Computed properties of CaScNH2 (P-6m2)

The formula and the starting structure were drawn at random, so another structure may well be more stable.

How was it computed?
Structure relaxed by PBE+D3(BJ) in the program VASP. Also run on that structure: the hybrid PBE0 (VASP) and LDA (GPAW).

Computing times, on virtual CPUs of a shared server
Method | k-points | One run
PBE+D3(BJ) (VASP) | 13×13×5 | not given
LDA (GPAW) | 13×13×5 | 3.6 min on 2 CPUs
PBE0 (VASP) | 7×7×3 | not given
One run is the wall time to compute the 5-atom cell from scratch, at fixed geometry with those k-points, plus any analysis of its bands, orbitals and charges, which differs between methods.

A machine-learned potential finds that this structure, once disturbed, distorts and gains at least 406 meV per atom. The PBE0 k-mesh misses a band edge, which was reached by a step of 0.14 eV along the PBE+D3(BJ) bands.

Where are the atoms?
Hexagonal, P-6m2 (No. 187), with a = 3.477 Å, c = 8.602 Å
H 2g (0, 0, 0.368)
N 1a (0, 0, 0)
Ca 1f (2/3, 1/3, 1/2)
Sc 1c (1/3, 2/3, 0)

Ca has 6 H at 2.31 Å; Sc has 3 N at 2.01 Å.

What does the calculation predict?
Property | Method and value
Band gap (eV) | PBE+D3(BJ) gives 0.61, PBE0 gives 2.44, LDA gives 0.48
Formation energy (eV/atom) | PBE+D3(BJ) gives −0.507
Volume per atom (Å³) | PBE+D3(BJ) gives 18.01

In PBE+D3(BJ) the gap is direct; the valence edge is mainly N p and Sc d.